Relaxed structures: Cm ScAl3N4(010) [wurtzite (11-20)] on Pmc21 InGaN2(010) [wurtzite (10-10)]

1 cell of ScAl3N4(010) on 3 of InGaN2(010), with [001] along [001]; the film is strained by −0.9% and −2.5% in the plane and +1.5% along its normal. The learned potential PET-MAD placed the film on the substrate, for up to three pairs of terminations. DFT then relaxed up to 6 Å on each side of the interface, with the rest of the substrate held and the rest of the film rigid, and the same atoms of each slab alone.

The strained slab of Cm ScAl3N4(010) [wurtzite (11-20)] alone (36 Al, 48 N and 12 Sc atoms), relaxed in r2SCAN+rVV10:
96
Lattice="0 5.4497 0 -10.0234 0 0 0 0 32" pbc="T T F"
Sc -5.056 5.386 6.842
N -0.68 3.529 6.896
N -5.546 3.443 7.137
N -8.077 5.224 7.219
N -3.133 5.31 7.228
Al -2.419 3.68 7.337
Al -9.877 5.074 7.27
Al -7.304 3.604 7.445
N -5.626 0.833 8.569
Sc -0.031 2.521 8.55
N -0.56 0.565 8.7
Al -7.477 0.745 8.714
Al -2.462 0.713 8.714
Al -4.935 2.555 8.656
N -2.997 2.551 8.729
N -7.99 2.546 8.777
N -0.597 3.502 10.244
Sc -5.004 5.286 10.228
N -5.513 3.3 10.324
Al -2.462 3.466 10.35
Al -9.951 5.226 10.319
N -7.998 5.247 10.34
Al -7.407 3.405 10.381
N -2.939 5.295 10.352
N -0.491 0.568 11.936
Al -2.388 0.681 11.947
N -5.603 0.782 11.909
Sc -10.01 2.548 11.911
Al -4.927 2.504 11.931
N -2.98 2.52 11.943
Al -7.467 0.71 11.952
N -7.942 2.544 11.968
N -5.484 3.302 13.56
Al -7.384 3.399 13.56
Al -2.465 3.435 13.56
N -0.613 3.514 13.56
Al -9.95 5.223 13.56
N -8.003 5.232 13.56
Sc -4.971 5.275 13.56
N -2.901 5.279 13.559
N -0.472 0.577 15.186
Al -7.477 0.71 15.185
Al -2.372 0.675 15.185
N -5.625 0.79 15.186
Al -4.938 2.498 15.186
N -2.991 2.508 15.185
Sc -9.983 2.55 15.186
N -7.913 2.554 15.185
N -5.484 3.302 16.811
Al -7.384 3.399 16.811
Al -2.465 3.435 16.811
N -0.613 3.514 16.811
Al -9.95 5.223 16.811
N -8.003 5.232 16.811
Sc -4.971 5.275 16.811
N -2.901 5.279 16.811
N -0.472 0.577 18.437
Al -7.477 0.71 18.436
Al -2.372 0.675 18.436
N -5.625 0.79 18.437
Al -4.938 2.498 18.437
N -2.991 2.508 18.436
Sc -9.983 2.55 18.436
N -7.913 2.554 18.436
N -5.484 3.302 20.062
Al -7.384 3.399 20.061
Al -2.465 3.435 20.062
N -0.613 3.514 20.062
Al -9.95 5.223 20.062
N -8.003 5.232 20.061
Sc -4.971 5.275 20.062
N -2.901 5.279 20.061
Al -7.469 0.728 21.645
Al -2.383 0.686 21.634
N -0.484 0.582 21.682
N -5.604 0.769 21.738
Al -4.943 2.495 21.675
N -2.989 2.52 21.669
Sc -10.001 2.569 21.731
N -7.935 2.562 21.651
N -2.957 5.265 23.232
N -5.563 3.281 23.301
Al -7.467 3.43 23.296
Al -2.454 3.461 23.286
Al -9.943 5.277 23.343
N -7.998 5.27 23.276
N -0.597 3.541 23.416
Sc -5.028 5.244 23.435
Al -2.284 0.867 24.567
Al -7.415 0.949 24.665
Al -4.851 2.335 24.711
N -3.048 2.494 24.786
N -8.124 2.582 24.792
N -0.526 0.693 24.88
N -5.673 0.792 25.082
Sc -0.039 2.639 25.146

The interface (36 Al, 24 Ga, 24 In, 96 N and 12 Sc atoms), relaxed in r2SCAN+rVV10:
192
Lattice="0 5.4497 0 -10.0234 0 0 0 0 56" pbc="T T F"
N -8.353 3.511 7.184
N -5.012 3.511 7.184
N -1.671 3.511 7.184
Ga -8.356 5.277 7.55
Ga -5.015 5.277 7.55
Ga -1.673 5.277 7.55
N -6.685 0.595 8.133
N -3.344 0.595 8.133
N -0.003 0.595 8.133
In -6.681 2.744 8.131
In -3.34 2.744 8.131
In 0.001 2.744 8.131
N -6.684 3.261 10.295
N -3.343 3.261 10.295
N -0.002 3.261 10.295
In -6.685 5.421 10.285
In -3.344 5.421 10.285
In -0.003 5.421 10.285
Ga -8.354 2.728 11.197
Ga -5.013 2.728 11.197
Ga -1.671 2.728 11.197
N -8.355 0.78 11.307
N -5.014 0.78 11.307
N -1.673 0.78 11.307
N -8.353 3.499 12.986
N -5.012 3.499 12.986
N -1.671 3.499 12.986
Ga -8.353 5.442 13.085
Ga -5.012 5.442 13.085
Ga -1.671 5.442 13.085
N -6.682 0.553 13.993
N -3.341 0.553 13.993
N 0 0.553 13.993
In -6.682 2.724 14.059
In -3.341 2.724 14.059
In 0 2.724 14.059
N -6.682 3.278 16.149
N -3.341 3.278 16.149
N 0 3.278 16.149
In -6.682 5.449 16.083
In -3.341 5.449 16.083
In 0 5.449 16.083
Ga -8.353 2.717 17.058
Ga -5.012 2.717 17.058
Ga -1.671 2.717 17.058
N -8.353 0.774 17.157
N -5.012 0.774 17.157
N -1.671 0.774 17.157
N -8.353 3.499 18.834
N -5.012 3.499 18.834
N -1.671 3.499 18.834
Ga -8.353 5.442 18.933
Ga -5.012 5.442 18.933
Ga -1.671 5.442 18.933
N -6.682 0.553 19.842
N -3.341 0.553 19.842
N 0 0.553 19.842
In -6.682 2.724 19.908
In -3.341 2.724 19.908
In 0 2.724 19.908
In -6.682 5.449 21.932
In -3.341 5.449 21.932
In 0 5.449 21.932
N -6.682 3.278 21.997
N -3.341 3.278 21.997
N 0 3.278 21.997
Ga -8.353 2.717 22.906
Ga -5.012 2.717 22.906
Ga -1.671 2.717 22.906
N -8.353 0.774 23.005
N -5.012 0.774 23.005
N -1.671 0.774 23.005
N -8.285 3.493 24.705
N -5.1 3.502 24.691
N -1.643 3.502 24.662
Ga -8.318 5.447 24.831
Ga -5.101 5.449 24.774
Ga -1.622 5.438 24.751
N -3.352 0.581 25.461
In -3.374 2.718 25.594
N -10.01 0.529 25.717
In -9.978 2.692 25.678
N -6.691 0.532 25.849
In -6.682 2.721 25.943
In -3.387 0.021 27.459
N -3.347 3.343 27.677
N -10.015 3.27 27.77
In -0.042 5.433 27.867
N -6.663 3.239 28.141
In -6.645 5.445 28.135
Ga -1.705 2.577 28.226
N -1.821 0.808 28.641
N -4.809 0.744 28.795
Ga -4.783 2.627 28.82
Ga -8.468 2.648 28.886
N -8.463 0.723 29.051
Sc -3.422 5.402 30.415
N -9.068 3.483 30.533
N -4.117 3.321 30.63
Al -8.377 5.258 30.735
N -6.593 5.146 31.032
Al -0.793 3.525 31.104
Al -5.806 3.596 31.22
N -1.589 5.063 31.15
N -4.063 0.774 32.2
Sc -8.421 2.505 32.28
Al -3.386 2.49 32.268
N -9.003 0.556 32.374
Al -5.903 0.683 32.416
N -1.441 2.42 32.433
Al -0.855 0.609 32.47
N -6.396 2.481 32.53
N -9.061 3.47 33.918
Sc -3.397 5.258 33.872
N -3.913 3.262 33.952
Al -0.904 3.401 34.049
Al -8.361 5.195 33.977
Al -5.805 3.372 34.097
N -6.41 5.197 34.053
N -1.347 5.226 34.102
N -8.911 0.534 35.618
Al -5.871 0.665 35.643
N -4.007 0.736 35.577
Sc -8.417 2.514 35.59
Al -3.337 2.461 35.6
N -1.394 2.466 35.64
Al -0.787 0.634 35.653
N -6.344 2.5 35.665
N -3.889 3.259 37.246
Al -5.788 3.357 37.245
Al -0.87 3.392 37.246
N -9.041 3.472 37.246
Al -8.354 5.18 37.246
N -6.408 5.19 37.245
Sc -3.376 5.233 37.246
N -1.306 5.237 37.245
N -8.9 0.534 38.872
Al -0.777 0.632 38.871
Al -5.881 0.668 38.871
N -4.03 0.747 38.871
Sc -8.387 2.508 38.871
N -6.317 2.512 38.871
Al -3.343 2.456 38.871
N -1.396 2.465 38.871
N -3.889 3.259 40.497
Al -5.788 3.357 40.496
Al -0.87 3.392 40.497
N -9.041 3.472 40.497
Al -8.354 5.18 40.497
N -6.408 5.19 40.496
Sc -3.376 5.233 40.497
N -1.306 5.237 40.496
N -8.9 0.534 42.123
Al -0.777 0.632 42.122
Al -5.881 0.668 42.122
N -4.03 0.747 42.122
Sc -8.387 2.508 42.122
N -6.317 2.512 42.122
Al -3.343 2.456 42.123
N -1.396 2.465 42.122
N -3.889 3.259 43.748
Al -5.788 3.357 43.747
Al -0.87 3.392 43.748
N -9.041 3.472 43.748
Al -8.354 5.18 43.748
N -6.408 5.19 43.747
Sc -3.376 5.233 43.748
N -1.306 5.237 43.747
Al -0.787 0.644 45.319
Al -5.873 0.685 45.331
N -6.34 2.52 45.336
N -8.912 0.539 45.368
N -4.009 0.726 45.424
Sc -8.405 2.527 45.417
Al -3.348 2.453 45.361
N -1.393 2.478 45.354
N -1.362 5.222 46.917
N -3.968 3.238 46.986
Al -5.871 3.387 46.982
Al -0.859 3.419 46.972
Al -8.347 5.235 47.029
N -6.402 5.228 46.962
N -9.025 3.499 47.102
Sc -3.433 5.201 47.121
Al -0.689 0.825 48.253
Al -5.819 0.907 48.351
Al -3.256 2.292 48.397
N -6.529 2.539 48.477
N -1.452 2.452 48.472
N -8.954 0.651 48.566
N -4.078 0.75 48.767
Sc -8.467 2.596 48.832
